Relaxed crystal structures

Cu2CdSiTe2Se2 (Fmm2), relaxed in HSEsol:
{"group": "Fmm2", "cell": {"a": 8.283, "b": 8.395, "c": 11.28}, "sites": [["Cu", "8b", 0.25, 0.25, 0], ["Cd", "4a", 0, 0, 0.2286], ["Si", "4a", 0, 0, 0.7295], ["Te", "8c", 0, 0.23, 0.8697], ["Se", "8d", 0.2216, 0, 0.6058]]}

Bi2Cu4Te3Se2 (R-3m), relaxed in HSEsol:
{"group": "R-3m", "cell": {"a": 4.194, "c": 52.063}, "sites": [["Te", "3a", 0, 0, 0], ["Te", "6c", 0, 0, 0.1362], ["Se", "6c", 0, 0, 0.2676], ["Cu", "6c", 0, 0, 0.314], ["Cu", "6c", 0, 0, 0.0506], ["Bi", "6c", 0, 0, 0.4359]]}

Cu3TeS (Im-3), relaxed in r2SCAN:
{"group": "Im-3", "cell": {"a": 8.932}, "sites": [["Te", "2a", 0, 0, 0], ["Te", "6b", 0, 0.5, 0.5], ["S", "8c", 0.25, 0.25, 0.25], ["Cu", "24g", 0, 0.1626, 0.263]]}

Cu4SiTe4 (P2221), relaxed in HSEsol:
{"group": "P222_1", "cell": {"a": 11.481, "b": 6.041, "c": 5.82}, "sites": [["Si", "2a", 0.1177, 0, 0], ["Te", "2c", 0, 0.2543, 0.25], ["Te", "4e", 0.223, 0.719, 0.2618], ["Te", "2d", 0.5, 0.2107, 0.25], ["Cu", "2a", 0.3315, 0, 0], ["Cu", "2a", 0.6626, 0, 0], ["Cu", "2b", 0.3666, 0.5, 0], ["Cu", "2b", 0.5952, 0.5, 0]]}

LiCu3SiTe4 (P2221), relaxed in HSEsol:
{"group": "P222_1", "cell": {"a": 11.604, "b": 6.081, "c": 5.933}, "sites": [["Si", "2a", 0.1119, 0, 0], ["Te", "2c", 0, 0.2555, 0.25], ["Te", "4e", 0.2251, 0.7366, 0.25], ["Te", "2d", 0.5, 0.2351, 0.25], ["Li", "2a", 0.3588, 0, 0], ["Cu", "2a", 0.6577, 0, 0], ["Cu", "2b", 0.3628, 0.5, 0], ["Cu", "2b", 0.6055, 0.5, 0]]}

Na4Li2Cu4SiTe7 (C2221), relaxed in HSEsol:
{"group": "C222_1", "cell": {"a": 44.955, "b": 6.207, "c": 6.102}, "sites": [["Si", "4a", 0.0274, 0, 0], ["Te", "4b", 0, 0.2527, 0.25], ["Te", "8c", 0.0572, 0.7533, 0.2393], ["Li", "4a", 0.0939, 0, 0], ["Li", "4a", 0.4087, 0, 0], ["Cu", "4a", 0.9097, 0, 0], ["Cu", "4a", 0.5914, 0, 0], ["Te", "8c", 0.1272, 0.2535, 0.2567], ["Na", "8c", 0.1453, 0.7511, 0.2467], ["Na", "8c", 0.1982, 0.2509, 0.2517], ["Te", "8c", 0.2154, 0.7505, 0.249], ["Cu", "4a", 0.2501, 0, 0], ["Cu", "4a", 0.75, 0, 0]]}

Na4Li5Cu5SiTe9 (C2221), relaxed in HSEsol:
{"group": "C222_1", "cell": {"a": 57.261, "b": 6.227, "c": 6.154}, "sites": [["Si", "4a", 0.0211, 0, 0], ["Te", "4b", 0, 0.2524, 0.25], ["Te", "8c", 0.0447, 0.7554, 0.2369], ["Li", "4a", 0.074, 0, 0], ["Li", "4a", 0.4291, 0, 0], ["Cu", "4a", 0.9301, 0, 0], ["Cu", "4a", 0.5709, 0, 0], ["Te", "8c", 0.0983, 0.2546, 0.2571], ["Cu", "4a", 0.1253, 0, 0], ["Cu", "4a", 0.3737, 0, 0], ["Li", "4a", 0.8749, 0, 0], ["Li", "4a", 0.6248, 0, 0], ["Te", "8c", 0.153, 0.7516, 0.2476], ["Na", "8c", 0.1673, 0.2508, 0.251], ["Na", "8c", 0.2082, 0.7505, 0.2494], ["Te", "8c", 0.2224, 0.2502, 0.2503], ["Li", "4a", 0.25, 0, 0], ["Cu", "4a", 0.75, 0, 0]]}

LiCuTe (F-43m), relaxed in HSEsol:
{"group": "F-43m", "cell": {"a": 6.179}, "sites": [["Te", "4a", 0, 0, 0], ["Cu", "4c", 0.25, 0.25, 0.25], ["Li", "4d", 0.75, 0.75, 0.75]]}

Na4Li7Cu3SiTe9 (C2221), relaxed in HSEsol:
{"group": "C222_1", "cell": {"a": 57.407, "b": 6.325, "c": 6.243}, "sites": [["Si", "4a", 0.0208, 0, 0], ["Te", "4b", 0, 0.2471, 0.25], ["Te", "8c", 0.0441, 0.7555, 0.2285], ["Li", "4a", 0.0747, 0, 0], ["Li", "4a", 0.4282, 0, 0], ["Li", "4a", 0.9301, 0, 0], ["Li", "4a", 0.5721, 0, 0], ["Te", "8c", 0.1005, 0.2544, 0.2577], ["Cu", "4a", 0.1273, 0, 0], ["Cu", "4a", 0.3717, 0, 0], ["Li", "4a", 0.8732, 0, 0], ["Li", "4a", 0.6266, 0, 0], ["Te", "8c", 0.1542, 0.7518, 0.2475], ["Na", "8c", 0.1682, 0.2505, 0.2509], ["Na", "8c", 0.2091, 0.7506, 0.2493], ["Te", "8c", 0.2229, 0.2502, 0.2503], ["Li", "4a", 0.25, 0, 0], ["Cu", "4a", 0.75, 0, 0]]}

Na4Li7Cu3SiTe9 (C2221), relaxed in r2SCAN:
{"group": "C222_1", "cell": {"a": 57.993, "b": 6.387, "c": 6.294}, "sites": [["Si", "4a", 0.0213, 0, 0], ["Te", "4b", 0, 0.2444, 0.25], ["Te", "8c", 0.0449, 0.757, 0.2273], ["Li", "4a", 0.0756, 0, 0], ["Li", "4a", 0.4275, 0, 0], ["Li", "4a", 0.9293, 0, 0], ["Li", "4a", 0.5728, 0, 0], ["Te", "8c", 0.1014, 0.2549, 0.2579], ["Cu", "4a", 0.1283, 0, 0], ["Cu", "4a", 0.3708, 0, 0], ["Li", "4a", 0.8726, 0, 0], ["Li", "4a", 0.6273, 0, 0], ["Te", "8c", 0.1548, 0.7519, 0.2476], ["Na", "8c", 0.1684, 0.2505, 0.2509], ["Na", "8c", 0.2096, 0.7505, 0.2493], ["Te", "8c", 0.223, 0.2502, 0.2503], ["Li", "4a", 0.25, 0, 0], ["Cu", "4a", 0.75, 0, 0]]}

Na4Li7Cu3SnTe9 (C2221), relaxed in r2SCAN:
{"group": "C222_1", "cell": {"a": 59.732, "b": 6.36, "c": 6.329}, "sites": [["Sn", "4a", 0.0237, 0, 0], ["Te", "4b", 0, 0.2798, 0.25], ["Te", "8c", 0.0508, 0.7485, 0.2462], ["Li", "4a", 0.0795, 0, 0], ["Li", "4a", 0.4208, 0, 0], ["Li", "4a", 0.9236, 0, 0], ["Li", "4a", 0.5771, 0, 0], ["Te", "8c", 0.1058, 0.2527, 0.2537], ["Cu", "4a", 0.132, 0, 0], ["Cu", "4a", 0.3676, 0, 0], ["Li", "4a", 0.8691, 0, 0], ["Li", "4a", 0.6309, 0, 0], ["Te", "8c", 0.1576, 0.7512, 0.2487], ["Na", "8c", 0.1707, 0.2505, 0.2504], ["Na", "8c", 0.2108, 0.7504, 0.2496], ["Te", "8c", 0.2238, 0.2502, 0.2502], ["Li", "4a", 0.25, 0, 0], ["Cu", "4a", 0.75, 0, 0]]}

Na4Li7Cu3SnTe9 (C2221), relaxed in HSEsol:
{"group": "C222_1", "cell": {"a": 59.114, "b": 6.297, "c": 6.27}, "sites": [["Sn", "4a", 0.0233, 0, 0], ["Te", "4b", 0, 0.2819, 0.25], ["Te", "8c", 0.0499, 0.7468, 0.2474], ["Li", "4a", 0.0786, 0, 0], ["Li", "4a", 0.4214, 0, 0], ["Li", "4a", 0.9243, 0, 0], ["Li", "4a", 0.5765, 0, 0], ["Te", "8c", 0.1049, 0.2522, 0.2534], ["Cu", "4a", 0.1311, 0, 0], ["Cu", "4a", 0.3684, 0, 0], ["Li", "4a", 0.8696, 0, 0], ["Li", "4a", 0.6303, 0, 0], ["Te", "8c", 0.1571, 0.751, 0.2487], ["Na", "8c", 0.1706, 0.2504, 0.2505], ["Na", "8c", 0.2104, 0.7504, 0.2496], ["Te", "8c", 0.2237, 0.2501, 0.2502], ["Li", "4a", 0.25, 0, 0], ["Cu", "4a", 0.75, 0, 0]]}

Na6Li5Cu3SnTe9 (C2221), relaxed in HSEsol:
{"group": "C222_1", "cell": {"a": 60.898, "b": 6.286, "c": 6.213}, "sites": [["Sn", "4a", 0.0226, 0, 0], ["Te", "4b", 0, 0.2858, 0.25], ["Te", "8c", 0.0486, 0.7583, 0.2626], ["Li", "4a", 0.0753, 0, 0], ["Li", "4a", 0.4248, 0, 0], ["Cu", "4a", 0.9257, 0, 0], ["Li", "4a", 0.5726, 0, 0], ["Te", "8c", 0.101, 0.2503, 0.2562], ["Na", "8c", 0.1147, 0.7547, 0.2504], ["Na", "8c", 0.1529, 0.2507, 0.2517], ["Te", "8c", 0.1662, 0.7501, 0.2493], ["Li", "4a", 0.1919, 0, 0], ["Li", "4a", 0.3081, 0, 0], ["Cu", "4a", 0.8081, 0, 0], ["Cu", "4a", 0.6919, 0, 0], ["Te", "8c", 0.2176, 0.25, 0.2502], ["Na", "8c", 0.2306, 0.75, 0.2499]]}

Na7Li4Cu3SnTe9 (C2221), relaxed in HSEsol:
{"group": "C222_1", "cell": {"a": 61.025, "b": 6.399, "c": 6.24}, "sites": [["Sn", "4a", 0.0223, 0, 0], ["Te", "4b", 0, 0.2843, 0.25], ["Te", "8c", 0.0475, 0.7778, 0.2829], ["Li", "4a", 0.0754, 0, 0], ["Li", "4a", 0.424, 0, 0], ["Cu", "4a", 0.9239, 0, 0], ["Na", "4a", 0.5707, 0, 0], ["Te", "8c", 0.1025, 0.2435, 0.2628], ["Na", "8c", 0.1161, 0.7545, 0.2472], ["Na", "8c", 0.1542, 0.2494, 0.2534], ["Te", "8c", 0.1673, 0.7495, 0.2485], ["Li", "4a", 0.1926, 0, 0], ["Li", "4a", 0.3075, 0, 0], ["Cu", "4a", 0.8075, 0, 0], ["Cu", "4a", 0.6926, 0, 0], ["Te", "8c", 0.2179, 0.2497, 0.2505], ["Na", "8c", 0.2306, 0.7499, 0.2497]]}

LiCuTe (F-43m), relaxed in HSEsol:
{"group": "F-43m", "cell": {"a": 6.054}, "sites": [["Te", "4a", 0, 0, 0], ["Cu", "4c", 0.25, 0.25, 0.25], ["Li", "4b", 0.5, 0.5, 0.5]]}

Na4Li7Cu3SnTe9 (C2221), relaxed in HSEsol:
{"group": "C222_1", "cell": {"a": 59.938, "b": 6.272, "c": 6.27}, "sites": [["Te", "4b", 0, 0.2554, 0.25], ["Li", "4a", 0.0262, 0, 0], ["Li", "4a", 0.4741, 0, 0], ["Li", "4a", 0.9718, 0, 0], ["Li", "4a", 0.5288, 0, 0], ["Te", "8c", 0.0546, 0.749, 0.2533], ["Sn", "4a", 0.0803, 0, 0], ["Te", "8c", 0.1068, 0.2513, 0.2511], ["Li", "4a", 0.1332, 0, 0], ["Li", "4a", 0.3677, 0, 0], ["Cu", "4a", 0.8688, 0, 0], ["Cu", "4a", 0.6312, 0, 0], ["Te", "8c", 0.158, 0.7461, 0.2541], ["Na", "8c", 0.1715, 0.2483, 0.2483], ["Na", "8c", 0.2107, 0.7488, 0.2513], ["Te", "8c", 0.224, 0.2495, 0.2495], ["Li", "4a", 0.25, 0, 0], ["Cu", "4a", 0.75, 0, 0]]}

Na4Li7Cu3SnTe9 (C2221), relaxed in HSEsol:
{"group": "C222_1", "cell": {"a": 60.726, "b": 6.248, "c": 6.235}, "sites": [["Te", "4b", 0, 0.2471, 0.25], ["Li", "4a", 0.4181, 0, 0], ["Li", "4a", 0.4791, 0, 0], ["Li", "4a", 0.9746, 0, 0], ["Li", "4a", 0.5269, 0, 0], ["Te", "8c", 0.0547, 0.7415, 0.2617], ["Sn", "4a", 0.0776, 0, 0], ["Te", "8c", 0.1082, 0.2427, 0.2423], ["Li", "4a", 0.1345, 0, 0], ["Li", "4a", 0.3669, 0, 0], ["Cu", "4a", 0.8677, 0, 0], ["Cu", "4a", 0.6324, 0, 0], ["Te", "8c", 0.159, 0.7459, 0.2543], ["Na", "8c", 0.1724, 0.2489, 0.2488], ["Na", "8c", 0.211, 0.7489, 0.2511], ["Te", "8c", 0.2242, 0.2496, 0.2495], ["Li", "4a", 0.25, 0, 0], ["Cu", "4a", 0.75, 0, 0]]}

Na4Li7Cu3SnTe9 (C2221), relaxed in HSEsol:
{"group": "C222_1", "cell": {"a": 58.068, "b": 6.287, "c": 6.328}, "sites": [["Sn", "4a", 0.0228, 0, 0], ["Te", "4b", 0, 0.2966, 0.25], ["Te", "8c", 0.0522, 0.7579, 0.242], ["Li", "8c", 0.0511, 0.3145, 0.3197], ["Cu", "4a", 0.9231, 0, 0], ["Cu", "4a", 0.5767, 0, 0], ["Te", "8c", 0.099, 0.2611, 0.2604], ["Li", "4a", 0.1241, 0, 0], ["Li", "4a", 0.373, 0, 0], ["Li", "4a", 0.8729, 0, 0], ["Li", "4a", 0.6271, 0, 0], ["Te", "8c", 0.155, 0.7531, 0.247], ["Na", "8c", 0.1697, 0.25, 0.2497], ["Na", "8c", 0.2093, 0.7505, 0.2496], ["Te", "8c", 0.2234, 0.2502, 0.2502], ["Li", "4a", 0.25, 0, 0], ["Cu", "4a", 0.75, 0, 0]]}
